Relaxed point defects in CdGa2SnAs4 (I-42m)

Each is one defect in a periodic cell, named by the atoms that it adds and removes. Nearby atoms may have rearranged, and its site needn't be the most stable one. Unless it was free, the lattice is the bulk crystal's, which may come from another functional.

One As vacancy (As23Cd6Ga12Sn6, charge +3), relaxed in r2SCAN:
47
Lattice="2.9386 -8.8159 -5.8909 2.9386 8.8159 -5.8909 8.8159 -2.9386 5.8909" pbc="T T T"
Ga 5.898 -2.929 -8.909
Ga 9.128 -0.405 -8.505
Ga 5.495 3.247 -8.521
As 4.363 -4.353 -7.538
As 4.399 1.393 -7.489
As 7.301 -1.523 -7.426
Sn 6.143 -5.613 -6.225
Cd 2.948 -2.907 -5.891
Sn 5.911 0.035 -5.859
Cd 8.811 2.929 -5.896
Sn 5.866 5.887 -5.858
Cd 8.762 -3.053 -5.818
Sn 11.728 -0.054 -5.841
As 13.229 -4.377 -4.291
As 10.227 -1.507 -4.285
As 4.4 -1.435 -4.336
As 7.379 1.477 -4.299
As 4.416 4.396 -4.32
As 7.234 -4.533 -4.19
Ga 11.688 -2.97 -2.96
Ga 5.811 -2.883 -2.952
Ga 2.936 0.039 -3.008
Ga 5.957 2.987 -2.989
Ga 8.871 -5.964 -2.937
Ga 8.805 0.001 -2.926
As 4.479 1.456 -1.663
As 10.297 -10.203 -1.601
As 7.357 -7.379 -1.557
As 4.394 -4.395 -1.565
As 10.253 -4.433 -1.579
As 1.545 -1.468 -1.618
As 7.329 -1.48 -1.597
As 10.295 1.483 -1.602
As 7.37 4.437 -1.571
Cd 11.58 5.692 -0.231
Sn 8.795 -2.941 -0.025
Cd 5.93 0.043 -0.014
Cd 11.756 0.005 -0.033
Sn 8.844 2.951 -0.024
As 10.217 -7.286 1.548
As 4.486 -1.497 1.538
As 10.284 -1.475 1.534
As 7.337 -4.393 1.562
As 7.398 1.476 1.563
Ga 8.779 -5.823 2.939
Ga 8.853 -0.01 2.873
Ga 5.93 -2.941 2.959

One As vacancy (As23Cd6Ga12Sn6, charge -3), loosely relaxed in r2SCAN:
47
Lattice="2.9386 -8.8159 -5.8909 2.9386 8.8159 -5.8909 8.8159 -2.9386 5.8909" pbc="T T T"
Ga 8.381 -0.01 -9.144
Ga 5.866 -2.921 -8.822
As 4.516 1.495 -7.571
As 4.38 -4.369 -7.516
As 7.344 -1.541 -7.405
Sn 5.831 -0.038 -5.916
Cd 3.03 2.915 -5.922
Sn 5.326 -6.143 -5.782
Cd 8.741 -3.097 -5.825
Cd 3.596 -8.57 -5.418
As 7.119 -4.586 -4.378
As 13.342 -4.286 -4.349
As 4.368 -1.496 -4.312
As 10.255 -1.508 -4.329
As 7.338 1.461 -4.343
As 4.457 4.454 -4.315
Ga 3.334 -6.01 -3.276
Ga 8.694 -5.893 -2.986
Ga 5.882 -2.976 -2.953
Ga 8.818 0.007 -2.97
Ga 11.792 -2.918 -2.945
Ga 2.984 0.02 -2.912
Ga 5.881 2.935 -2.943
As 7.212 -7.447 -1.744
As 4.4 -4.395 -1.596
As 10.219 -4.392 -1.647
As 7.322 -1.432 -1.598
As 10.325 1.474 -1.597
As 7.395 4.4 -1.572
As 1.498 -1.416 -1.511
As 4.308 1.605 -1.548
As 10.461 -10.335 -1.397
Sn 8.756 -8.808 -0.066
Cd 5.932 -5.879 -0.058
Cd 11.645 -5.905 -0.026
Sn 3.06 -2.899 0.019
Sn 8.816 -2.895 -0.021
Cd 5.782 0.06 -0.036
Sn 8.903 2.971 0.01
As 10.231 -7.417 1.598
As 7.376 -4.388 1.582
As 10.295 -1.449 1.587
As 7.344 1.508 1.554
As 4.447 -1.434 1.7
Ga 8.88 -5.838 2.943
Ga 5.973 -2.894 3.029
Ga 8.791 0.028 2.966

One As vacancy (As23Cd6Ga12Sn6, charge +1), relaxed in r2SCAN:
47
Lattice="2.9386 -8.8159 -5.8909 2.9386 8.8159 -5.8909 8.8159 -2.9386 5.8909" pbc="T T T"
Ga 5.854 -2.959 -8.872
Ga 9.127 -0.384 -8.536
Ga 5.517 3.24 -8.538
As 4.438 -4.457 -7.505
As 4.392 1.406 -7.476
As 7.311 -1.518 -7.441
Sn 5.912 0.02 -5.854
Sn 11.748 -0.05 -5.86
Cd 8.789 2.906 -5.877
Cd 2.936 2.957 -5.88
Cd 3.26 -8.51 -5.827
Sn 5.466 -6.266 -5.847
Cd 8.71 -3.104 -5.817
As 7.112 -4.646 -4.39
As 13.376 -4.268 -4.358
As 4.392 -1.493 -4.375
As 10.226 -1.506 -4.321
As 7.329 1.492 -4.254
As 4.435 4.431 -4.309
Ga 8.775 -5.899 -3.052
Ga 5.874 -2.982 -3.051
Ga 11.733 -2.972 -3.013
Ga 3.006 0.013 -2.986
Ga 8.811 0.001 -2.942
Ga 5.863 2.978 -2.899
As 10.238 -4.434 -1.662
As 10.361 -10.243 -1.557
As 7.369 -7.368 -1.571
As 4.409 -4.386 -1.574
As 7.327 -1.512 -1.645
As 1.523 -1.406 -1.57
As 4.346 1.527 -1.587
As 10.307 1.493 -1.602
As 7.379 4.449 -1.578
Cd 11.774 -5.884 -0.129
Sn 8.835 -2.925 -0.057
Cd 5.924 0.09 -0.125
Sn 2.948 -2.904 0.022
Sn 8.911 3.027 -0.025
As 10.237 -7.263 1.539
As 7.365 -4.391 1.539
As 4.542 -1.472 1.528
As 7.398 1.527 1.504
As 10.281 -1.482 1.566
Ga 8.82 0.061 2.891
Ga 8.804 -5.794 2.966
Ga 5.969 -2.943 2.973

One As vacancy (As23Cd6Ga12Sn6, charge -1), loosely relaxed in r2SCAN:
47
Lattice="2.9386 -8.8159 -5.8909 2.9386 8.8159 -5.8909 8.8159 -2.9386 5.8909" pbc="T T T"
Ga 8.485 -0.017 -9.058
Ga 5.872 -2.863 -8.863
Ga 5.559 3.117 -8.6
As 4.436 -4.394 -7.611
As 7.364 -1.543 -7.409
As 4.348 1.389 -7.424
Sn 5.529 -6.137 -5.993
Sn 11.699 -0.06 -5.958
Sn 5.907 -0.056 -5.871
Cd 8.746 -3.103 -5.822
Cd 2.935 2.984 -5.827
Cd 3.699 -8.374 -5.3
As 7.141 -4.627 -4.406
As 13.392 -4.221 -4.401
As 4.369 -1.51 -4.346
As 10.241 -1.505 -4.317
As 7.356 1.469 -4.316
As 4.458 4.472 -4.312
Ga 5.869 -3.01 -3.05
Ga 8.72 -5.936 -3.016
Ga 11.742 -2.992 -3.016
Ga 5.907 2.975 -2.959
Ga 2.976 -0.002 -2.949
Ga 8.807 -0.008 -2.948
As 7.267 -7.475 -1.73
As 10.229 -4.466 -1.66
As 4.411 -4.452 -1.607
As 7.313 -1.518 -1.631
As 4.404 1.526 -1.635
As 10.313 1.488 -1.592
As 7.398 4.428 -1.583
As 1.499 -1.355 -1.46
As 10.486 -10.346 -1.401
Cd 11.772 -5.929 -0.113
Sn 8.832 -2.947 -0.051
Cd 5.858 0.024 -0.064
Cd 5.959 -5.956 -0.048
Sn 3.024 -2.906 0.007
Sn 8.911 3.012 0.002
As 10.226 -7.322 1.537
As 7.367 1.504 1.522
As 7.364 -4.397 1.565
As 10.266 -1.487 1.579
As 4.46 -1.438 1.633
Ga 8.772 0.016 2.939
Ga 8.851 -5.78 3.009
Ga 5.982 -2.891 3.011

One As vacancy (As23Cd6Ga12Sn6, charge +2, atomic moments summing to 0.5 μB), relaxed in r2SCAN:
47
Lattice="2.9386 -8.8159 -5.8909 2.9386 8.8159 -5.8909 8.8159 -2.9386 5.8909" pbc="T T T"
Ga 5.895 -2.971 -8.873
Ga 9.131 -0.38 -8.534
Ga 5.518 3.253 -8.537
As 4.411 -4.402 -7.506
As 4.408 1.406 -7.488
As 7.309 -1.507 -7.446
Sn 5.756 -5.994 -5.941
Cd 8.755 -3.055 -5.851
Sn 5.915 0.029 -5.855
Sn 11.735 -0.038 -5.851
Cd 8.799 2.918 -5.884
Sn 5.878 5.887 -5.864
As 7.224 -4.537 -4.297
As 13.258 -4.381 -4.286
As 4.411 -1.465 -4.346
As 10.234 -1.5 -4.306
As 7.357 1.486 -4.274
As 4.425 4.4 -4.32
Ga 8.826 -5.894 -2.982
Ga 11.706 -2.96 -2.976
Ga 5.876 -2.923 -2.994
Ga 2.998 0.047 -2.997
Ga 8.817 0.007 -2.937
Ga 5.911 2.985 -2.94
As 10.314 -10.197 -1.6
As 7.365 -7.36 -1.568
As 4.416 -4.386 -1.576
As 10.256 -4.416 -1.6
As 7.344 -1.481 -1.611
As 1.563 -1.448 -1.615
As 4.42 1.509 -1.622
As 10.302 1.494 -1.601
As 7.382 4.442 -1.582
Cd 11.646 5.752 -0.182
Cd 11.783 -5.854 -0.061
Cd 5.92 0.069 -0.077
Sn 8.819 -2.922 -0.029
Cd 11.75 0.004 -0.021
Sn 8.848 2.963 -0.019
As 10.234 -7.266 1.537
As 4.51 -1.485 1.523
As 7.37 1.494 1.55
As 7.353 -4.39 1.551
As 10.288 -1.472 1.559
Ga 8.797 -5.808 2.948
Ga 8.853 0.049 2.883
Ga 5.945 -2.936 2.954

One As vacancy (As23Cd6Ga12Sn6, charge -2, atomic moments summing to 0.6 μB), loosely relaxed in r2SCAN:
47
Lattice="2.9386 -8.8159 -5.8909 2.9386 8.8159 -5.8909 8.8159 -2.9386 5.8909" pbc="T T T"
Ga 8.586 -0.062 -9.025
Ga 5.813 2.707 -8.992
Ga 5.863 -2.854 -8.878
As 4.437 -4.38 -7.59
As 7.337 -1.525 -7.409
As 4.321 1.435 -7.409
Sn 5.591 -6.131 -6.016
Sn 5.837 -0.04 -5.881
Sn 11.705 -0.012 -5.933
Cd 8.752 -3.067 -5.828
Cd 2.92 2.985 -5.82
Cd 3.675 -8.109 -5.035
As 7.157 -4.603 -4.412
As 13.397 -4.189 -4.4
As 4.357 -1.531 -4.327
As 10.258 -1.504 -4.311
As 7.364 1.456 -4.348
As 4.457 4.476 -4.313
Ga 8.719 -5.92 -3.016
Ga 5.844 -3.042 -3.011
Ga 11.761 -2.982 -2.96
Ga 8.806 -0.016 -2.958
Ga 5.93 2.968 -2.992
Ga 2.949 -0.028 -2.926
As 7.267 -7.451 -1.718
As 4.33 -4.508 -1.698
As 4.43 1.525 -1.672
As 10.225 -4.466 -1.646
As 7.311 -1.521 -1.627
As 10.297 1.498 -1.586
As 7.391 4.437 -1.59
As 10.469 -10.324 -1.389
As 1.437 -1.301 -1.396
Cd 11.717 -5.965 -0.067
Cd 5.902 -5.892 -0.091
Sn 3 -2.934 -0.057
Cd 5.865 0.039 -0.064
Sn 8.824 -2.948 -0.035
Sn 8.91 3.034 0.011
As 7.372 1.514 1.534
As 10.221 -7.354 1.596
As 7.354 -4.413 1.568
As 4.468 -1.482 1.584
As 10.259 -1.487 1.6
Ga 8.866 -5.786 3.015
Ga 5.992 -2.884 3.013
Ga 8.775 0.017 2.96

One Cd vacancy (As24Cd5Ga12Sn6, charge -2), relaxed in r2SCAN:
47
Lattice="2.9386 -8.8159 -5.8909 2.9386 8.8159 -5.8909 8.8159 -2.9386 5.8909" pbc="T T T"
Ga 5.824 -2.876 -8.892
As 4.419 -4.427 -7.504
As 7.346 -1.463 -7.489
As 4.407 1.466 -7.486
Sn 5.789 -5.952 -5.868
Cd 8.815 -2.954 -5.898
Sn 5.867 -0.009 -5.902
Cd 2.943 2.949 -5.881
As 4.21 -7.545 -4.504
As 13.409 -4.228 -4.472
As 7.317 -4.45 -4.326
As 4.391 -1.475 -4.3
As 10.305 -1.473 -4.305
As 7.339 1.463 -4.302
As 4.425 4.445 -4.307
Ga 5.811 -8.76 -3.033
Ga 2.991 -5.953 -3.028
Ga 5.876 -2.957 -2.959
Ga 11.826 -2.995 -3.013
Ga 8.813 -5.89 -2.949
Ga 2.877 -0.064 -2.883
Ga 8.839 0.007 -2.941
Ga 5.876 2.954 -2.938
As 7.344 -7.375 -1.6
As 4.39 -4.417 -1.6
As 10.297 -4.403 -1.601
As 7.354 -1.477 -1.586
As 4.383 1.478 -1.592
As 10.289 1.508 -1.576
As 7.387 4.401 -1.584
As 10.461 -10.446 -1.398
As 1.317 -1.308 -1.404
Sn 8.862 -8.876 -0.056
Sn 2.906 -2.883 -0.058
Cd 5.896 -5.869 -0.001
Cd 11.746 -5.924 -0.005
Sn 8.829 -2.945 0.002
Cd 5.865 0.013 0.009
Sn 8.885 3.005 0.059
As 10.262 -7.38 1.601
As 7.362 -4.402 1.612
As 4.4 -1.483 1.601
As 10.283 -1.476 1.607
As 7.374 1.477 1.588
Ga 8.901 -5.818 3.002
Ga 5.949 -2.865 3.009
Ga 8.757 -0.06 3.009

One Ga vacancy (As24Cd6Ga11Sn6, charge -3), loosely relaxed in r2SCAN:
47
Lattice="2.9386 -8.8159 -5.8909 2.9386 8.8159 -5.8909 8.8159 -2.9386 5.8909" pbc="T T T"
Ga 5.884 -2.942 -8.839
As 4.575 1.544 -7.658
As 7.341 -1.458 -7.476
As 4.429 -4.419 -7.432
Sn 5.772 0.009 -5.951
Cd 3.022 2.832 -5.998
Sn 5.859 -5.974 -5.852
Cd 8.812 -2.935 -5.898
Cd 3.041 -8.721 -5.763
As 7.338 1.447 -4.372
As 4.414 4.414 -4.354
As 7.341 -4.42 -4.324
As 13.211 -4.4 -4.291
As 4.417 -1.504 -4.296
As 10.3 -1.468 -4.326
As 4.353 -7.17 -4.121
Ga 5.83 -8.779 -3.034
Ga 8.825 0.008 -2.98
Ga 5.897 2.938 -3.004
Ga 8.793 -5.871 -2.932
Ga 5.842 -3.012 -2.874
Ga 11.78 -2.886 -2.859
Ga 2.939 -0.039 -2.944
As 4.206 -4.494 -1.795
As 7.326 -7.358 -1.59
As 10.291 -4.426 -1.554
As 7.365 -1.477 -1.598
As 4.426 1.477 -1.614
As 10.298 1.475 -1.593
As 7.362 4.394 -1.588
As 10.289 -10.256 -1.518
As 1.441 -1.447 -1.547
Cd 5.77 -5.771 -0.13
Sn 3.013 -2.97 -0.076
Sn 8.813 -2.94 0.002
Cd 5.88 -0.011 -0.005
Sn 8.841 2.932 -0.001
Sn 8.845 -8.7 0.058
Cd 11.656 -5.98 0.113
As 7.308 -4.401 1.563
As 4.4 -1.481 1.596
As 10.299 -1.467 1.58
As 7.358 1.472 1.594
As 10.349 -7.501 1.8
Ga 8.857 -5.885 2.867
Ga 5.9 -2.906 2.968
Ga 8.832 -0.001 2.975

One Ga vacancy (As24Cd6Ga11Sn6, charge -2, atomic moments summing to 0.6 μB), loosely relaxed in r2SCAN:
47
Lattice="2.9386 -8.8159 -5.8909 2.9386 8.8159 -5.8909 8.8159 -2.9386 5.8909" pbc="T T T"
Ga 5.883 -2.942 -8.834
As 4.596 1.551 -7.686
As 7.33 -1.459 -7.463
As 4.424 -4.416 -7.436
Cd 3.027 2.84 -6.001
Cd 8.814 -2.941 -5.89
Sn 5.771 0.024 -5.939
Cd 2.986 -8.768 -5.805
Sn 5.859 -5.946 -5.848
As 7.333 1.463 -4.369
As 7.341 -4.417 -4.31
As 13.202 -4.407 -4.286
As 4.418 -1.495 -4.291
As 10.298 -1.466 -4.323
As 4.409 4.405 -4.347
As 4.361 -7.266 -4.175
Ga 5.852 -8.802 -2.974
Ga 2.945 -0.019 -2.95
Ga 8.822 0.009 -2.988
Ga 5.893 2.936 -2.991
Ga 8.803 -5.87 -2.933
Ga 5.851 -2.997 -2.874
Ga 11.778 -2.882 -2.857
As 4.184 -4.482 -1.831
As 7.337 -7.347 -1.575
As 10.293 -4.425 -1.552
As 1.472 -1.462 -1.557
As 7.366 -1.472 -1.595
As 4.419 1.477 -1.599
As 10.292 1.474 -1.596
As 7.356 4.395 -1.587
As 10.282 -10.258 -1.537
Cd 5.76 -5.767 -0.133
Sn 3.017 -2.983 -0.042
Sn 8.815 -2.941 0.001
Cd 5.888 -0.005 -0.007
Sn 8.832 2.929 0.004
Sn 8.852 -8.713 0.07
Cd 11.679 -5.958 0.097
As 7.298 -4.4 1.558
As 4.408 -1.471 1.597
As 10.303 -1.468 1.571
As 7.357 1.469 1.599
As 10.362 -7.461 1.786
Ga 8.836 -5.88 2.893
Ga 5.892 -2.914 2.974
Ga 8.838 -0.002 2.966

One Sn vacancy (As24Cd6Ga12Sn5, charge -4), loosely relaxed in r2SCAN:
47
Lattice="2.9386 -8.8159 -5.8909 2.9386 8.8159 -5.8909 8.8159 -2.9386 5.8909" pbc="T T T"
Cd 5.875 -0.003 -11.73
Ga 6.027 -2.872 -8.752
Ga 8.748 -0.119 -8.771
Ga 5.756 2.869 -8.757
As 4.426 -4.372 -7.454
As 7.124 -1.219 -7.318
As 4.638 1.23 -7.334
Cd 8.711 -2.822 -6.034
Cd 3.049 2.813 -6.025
Sn 5.877 -5.889 -5.89
Sn 5.868 5.821 -5.893
Cd 3.069 -2.798 -5.758
Cd 8.674 2.795 -5.763
As 7.075 1.184 -4.483
As 4.656 -1.222 -4.42
As 4.423 -7.333 -4.271
As 7.341 -4.378 -4.322
As 10.255 -1.457 -4.327
As 4.401 4.362 -4.301
As 13.217 -4.418 -4.243
Ga 8.735 0.11 -3.055
Ga 5.996 2.849 -3.052
Ga 5.748 -2.897 -3.015
Ga 3.008 -0.112 -3.01
Ga 8.808 -5.845 -2.938
Ga 11.811 -2.793 -2.881
Ga 11.751 2.924 -2.942
Ga 8.818 5.861 -2.948
As 10.293 -10.266 -1.58
As 7.321 -7.342 -1.599
As 4.398 -4.452 -1.58
As 10.317 -4.393 -1.576
As 1.469 -1.477 -1.569
As 7.353 -1.495 -1.63
As 4.393 1.489 -1.613
As 10.276 1.452 -1.577
As 7.343 4.397 -1.577
Cd 5.877 -0.01 -0.054
Sn 8.794 -8.788 -0.004
Sn 8.806 -2.934 -0.02
Sn 8.849 2.965 0.011
As 10.303 -7.324 1.566
As 7.33 -4.433 1.563
As 4.405 -1.488 1.573
As 10.307 -1.492 1.583
As 7.349 1.473 1.574
Ga 8.861 0.013 2.945

One Sn vacancy (As24Cd6Ga12Sn5, charge -2, atomic moments summing to 1.1 μB), loosely relaxed in r2SCAN:
47
Lattice="2.9386 -8.8159 -5.8909 2.9386 8.8159 -5.8909 8.8159 -2.9386 5.8909" pbc="T T T"
Ga 5.946 -2.875 -8.834
Ga 8.752 -0.048 -8.837
Ga 5.811 2.883 -8.828
As 4.438 -4.351 -7.461
As 7.087 -1.195 -7.438
As 4.677 1.206 -7.423
Cd 8.681 -2.769 -5.982
Cd 3.05 2.757 -5.97
Sn 5.891 -5.834 -5.881
Sn 5.858 5.818 -5.906
Cd 3.13 -2.744 -5.794
Cd 8.62 2.739 -5.821
As 7.032 1.145 -4.356
As 4.427 -7.312 -4.328
As 7.356 -4.352 -4.299
As 13.209 -4.413 -4.328
As 10.292 -1.431 -4.331
As 4.74 -1.157 -4.332
As 4.393 4.355 -4.315
Ga 3.023 -0.056 -2.959
Ga 8.745 0.026 -2.983
Ga 5.91 2.854 -2.98
Ga 11.753 2.903 -2.954
Ga 8.822 -5.839 -2.931
Ga 5.834 -2.881 -2.944
Ga 11.812 -2.857 -2.936
Ga 8.794 5.852 -2.95
As 10.285 -10.276 -1.602
As 7.32 -7.343 -1.603
As 4.396 -4.445 -1.596
As 10.327 -4.381 -1.563
As 1.481 -1.493 -1.6
As 10.293 1.414 -1.58
As 7.295 4.411 -1.578
As 7.371 -1.498 -1.54
As 4.386 1.492 -1.547
Sn 8.829 -8.77 -0.027
Sn 8.795 -2.987 0.029
Cd 0.018 0.004 -0.006
Cd 5.867 -0.011 0.004
Sn 8.818 2.939 -0.012
As 10.344 -7.292 1.548
As 7.273 -4.498 1.574
As 4.374 -1.504 1.578
As 10.293 -1.517 1.607
As 7.349 1.473 1.593
Ga 8.856 0.021 2.956

One Sn vacancy (As24Cd6Ga12Sn5, charge -3, atomic moments summing to 0.5 μB), loosely relaxed in r2SCAN:
47
Lattice="2.9386 -8.8159 -5.8909 2.9386 8.8159 -5.8909 8.8159 -2.9386 5.8909" pbc="T T T"
Cd 5.882 0.003 -11.767
Ga 5.933 -2.882 -8.81
Ga 8.753 -0.044 -8.829
Ga 5.814 2.874 -8.792
As 4.405 -4.361 -7.453
As 7.086 -1.195 -7.423
As 4.685 1.18 -7.4
Cd 8.671 -2.772 -5.952
Cd 3.078 2.77 -5.955
Sn 5.9 -5.86 -5.917
Sn 5.867 5.818 -5.896
Cd 3.074 -2.794 -5.725
Cd 8.679 2.788 -5.742
As 4.674 -1.225 -4.409
As 7.084 1.207 -4.435
As 4.429 -7.309 -4.326
As 7.324 -4.369 -4.303
As 13.202 -4.417 -4.308
As 10.275 -1.432 -4.308
As 4.409 4.369 -4.289
Ga 5.744 -2.893 -2.991
Ga 3.025 -0.124 -2.999
Ga 8.741 0.109 -3.02
Ga 5.99 2.864 -3.019
Ga 8.814 -5.843 -2.941
Ga 11.801 -2.867 -2.915
Ga 11.756 2.918 -2.933
Ga 8.812 5.862 -2.944
As 10.294 -10.264 -1.596
As 7.317 -7.329 -1.595
As 4.409 -4.463 -1.563
As 10.319 -4.411 -1.56
As 1.477 -1.485 -1.571
As 7.352 -1.497 -1.612
As 10.308 1.424 -1.555
As 4.399 1.486 -1.611
As 7.308 4.438 -1.558
Sn 8.806 -8.785 -0.018
Sn 8.803 -2.944 -0.012
Cd 5.869 -0.016 -0.04
Sn 8.819 2.946 -0.007
As 10.304 -7.338 1.58
As 7.329 -4.443 1.576
As 4.389 -1.492 1.58
As 10.313 -1.522 1.598
As 7.341 1.467 1.577
Ga 8.866 0.016 2.934

One Sn vacancy (As24Cd6Ga12Sn5, charge -1, atomic moments summing to 0.5 μB), loosely relaxed in r2SCAN:
47
Lattice="2.9386 -8.8159 -5.8909 2.9386 8.8159 -5.8909 8.8159 -2.9386 5.8909" pbc="T T T"
Ga 5.856 -2.843 -8.876
Ga 8.726 0.043 -8.875
Ga 5.891 2.841 -8.843
As 4.414 -4.323 -7.472
As 6.903 -0.999 -7.504
As 4.878 0.998 -7.459
Sn 5.917 -5.784 -5.926
Cd 8.639 -2.696 -5.917
Cd 3.077 2.73 -5.89
Sn 5.849 5.818 -5.906
Cd 8.627 2.738 -5.797
Cd 3.127 -2.752 -5.745
As 4.448 -7.283 -4.416
As 13.193 -4.425 -4.422
As 7.34 -4.328 -4.289
As 10.332 -1.42 -4.303
As 4.751 -1.155 -4.316
As 7.05 1.147 -4.328
As 4.405 4.375 -4.285
Ga 11.845 -2.946 -2.965
Ga 8.755 0.01 -2.953
Ga 5.92 2.854 -2.956
Ga 11.76 2.883 -2.952
Ga 8.832 -5.827 -2.938
Ga 5.822 -2.876 -2.918
Ga 3.033 -0.063 -2.947
Ga 8.782 5.855 -2.946
As 10.286 -10.268 -1.626
As 7.317 -7.322 -1.6
As 4.402 -4.456 -1.573
As 1.487 -1.506 -1.613
As 10.321 1.382 -1.569
As 7.257 4.446 -1.568
As 10.339 -4.4 -1.548
As 7.36 -1.502 -1.517
As 4.392 1.492 -1.547
Sn 8.841 -8.768 -0.042
Sn 8.788 -3.004 0.03
Cd 5.838 -0.023 0.027
Sn 8.779 2.909 -0.04
As 10.355 -7.342 1.582
As 7.272 -4.506 1.59
As 10.294 -1.552 1.613
As 4.33 -1.501 1.608
As 7.334 1.467 1.59
Ga 8.861 0.03 2.937
Cd 8.841 -2.926 5.834

One interstitial As atom (As25Cd6Ga12Sn6, charge +1), relaxed in r2SCAN:
49
Lattice="2.9386 -8.8159 -5.8909 2.9386 8.8159 -5.8909 8.8159 -2.9386 5.8909" pbc="T T T"
Ga 8.857 -0.014 -8.807
Ga 5.887 2.908 -8.813
Ga 6.069 -2.865 -8.58
As 4.464 -4.457 -7.413
As 7.523 -1.433 -7.271
As 4.389 1.579 -7.35
Cd 3.031 -2.922 -5.905
Sn 11.755 -0.071 -5.864
Sn 5.858 0.012 -5.885
Cd 8.795 2.941 -5.882
Sn 5.844 -5.945 -5.799
Cd 8.858 -3.131 -5.762
Cd 2.887 8.566 -5.783
As 4.359 -7.457 -4.257
As 10.316 -1.581 -4.314
As 4.416 -1.442 -4.273
As 7.292 1.48 -4.334
As 4.371 4.541 -4.338
As 7.303 -4.473 -4.2
As 10.233 -7.399 -3.924
As 13.254 -4.369 -3.88
Ga 8.771 -0.095 -3.142
Ga 5.74 2.929 -3.077
Ga 5.88 -2.897 -2.911
Ga 2.944 0.033 -2.925
Ga 8.763 -5.824 -2.736
Ga 11.715 -2.828 -2.734
As 10.433 1.358 -2.048
As 7.185 4.525 -1.839
As 4.424 -4.405 -1.593
As 1.475 -1.487 -1.617
As 7.373 -1.409 -1.585
As 4.405 1.51 -1.557
As 7.339 -7.393 -1.495
As 10.276 -4.357 -1.454
As 10.229 -10.497 -1.438
Sn 8.828 2.899 -0.875
Sn 2.988 -2.904 -0.038
Sn 8.814 -2.848 0.034
Cd 6.017 0.168 -0.001
Cd 11.592 0.185 0.027
As 9.514 2.243 1.433
As 10.395 -7.418 1.487
As 7.372 -4.385 1.528
As 4.456 -1.368 1.511
As 10.266 -1.42 1.653
Ga 8.979 -5.849 2.721
Ga 5.889 -2.883 2.815
Ga 8.755 -0.192 3.201

One interstitial As atom (As25Cd6Ga12Sn6, charge +3), relaxed in r2SCAN:
49
Lattice="2.9386 -8.8159 -5.8909 2.9386 8.8159 -5.8909 8.8159 -2.9386 5.8909" pbc="T T T"
Ga 5.888 -2.95 -8.844
Ga 8.628 -0.002 -8.843
Ga 5.857 2.931 -8.829
As 4.417 1.475 -7.475
As 4.455 -4.373 -7.428
As 7.299 -1.493 -7.449
Sn 5.777 5.773 -6.041
Sn 5.909 -5.867 -5.895
Cd 2.948 -2.93 -5.882
Cd 8.821 -2.92 -5.894
Sn 5.842 -0.007 -5.898
Cd 2.951 2.935 -5.89
Cd 8.699 3.019 -5.797
Cd 2.995 8.702 -5.78
Sn 11.752 0.007 -5.725
As 4.374 -7.282 -4.345
As 7.329 -4.365 -4.323
As 13.168 -4.447 -4.265
As 4.404 -1.466 -4.301
As 10.259 -1.499 -4.266
As 7.336 1.417 -4.315
As 4.426 4.407 -4.303
As 8.789 -8.828 -3.048
Ga 5.89 -2.898 -2.974
Ga 2.965 0.002 -2.96
Ga 5.892 2.901 -2.991
Ga 11.753 2.924 -2.954
Ga 8.811 5.715 -2.961
Ga 8.842 -5.681 -2.933
Ga 11.76 -2.911 -2.921
Ga 8.81 -0.001 -2.941
As 10.289 -10.293 -1.571
As 7.339 -7.33 -1.58
As 4.446 -4.413 -1.639
As 7.369 -1.482 -1.588
As 1.449 -1.439 -1.62
As 10.31 1.445 -1.606
As 4.396 1.495 -1.603
As 7.286 4.383 -1.591
As 10.324 -4.35 -1.526
Cd 5.876 0.007 -0.12
Sn 8.895 3 -0.133
Sn 8.824 -2.905 0.007
As 10.319 -7.315 1.623
As 7.4 -4.431 1.557
As 4.316 -1.548 1.598
As 10.328 -1.489 1.577
As 7.424 1.559 1.639
Ga 8.999 0.02 2.957

One interstitial As atom (As25Cd6Ga12Sn6, charge -1), loosely relaxed in r2SCAN:
49
Lattice="2.9386 -8.8159 -5.8909 2.9386 8.8159 -5.8909 8.8159 -2.9386 5.8909" pbc="T T T"
Ga 5.901 -2.886 -8.869
Ga 8.987 -0.156 -8.619
Ga 5.737 3.115 -8.632
As 4.489 -4.358 -7.539
As 7.365 -1.524 -7.38
As 4.396 1.463 -7.382
Cd 2.966 -3.003 -5.896
Sn 5.9 -0.015 -5.851
Sn 5.836 -5.907 -5.834
Cd 8.807 -3.029 -5.795
Sn 11.838 -0.027 -5.829
Cd 2.931 2.975 -5.838
As 5.247 -8.32 -4.832
As 3.456 -6.48 -4.849
As 13.198 -4.375 -4.283
As 4.408 -1.482 -4.297
As 10.292 -1.469 -4.275
As 7.376 1.466 -4.304
As 4.443 4.472 -4.323
As 7.306 -4.483 -4.213
Ga 5.91 2.963 -2.99
Ga 11.662 2.992 -2.963
Ga 8.834 -5.906 -2.888
Ga 5.87 -2.937 -2.917
Ga 11.75 -2.911 -2.9
Ga 2.967 0.035 -2.95
Ga 8.825 0.01 -2.915
Ga 8.862 5.807 -2.944
As 1.473 -1.496 -1.68
As 10.266 -10.287 -1.648
As 7.339 -1.455 -1.561
As 4.435 1.556 -1.646
As 7.358 4.403 -1.568
As 7.42 -7.385 -1.496
As 4.401 -4.351 -1.506
As 10.295 -4.404 -1.541
As 10.274 1.5 -1.547
Cd 11.648 5.747 -0.113
Cd 5.88 -5.9 -0.03
Sn 8.815 -2.923 0.013
Sn 2.944 -2.835 0.022
Cd 5.811 0.036 -0.011
Sn 8.791 2.94 0.039
As 7.325 -4.412 1.554
As 10.271 -1.461 1.603
As 7.329 1.458 1.605
As 10.182 -7.228 1.66
As 4.532 -1.558 1.65
Ga 8.841 0.041 2.962
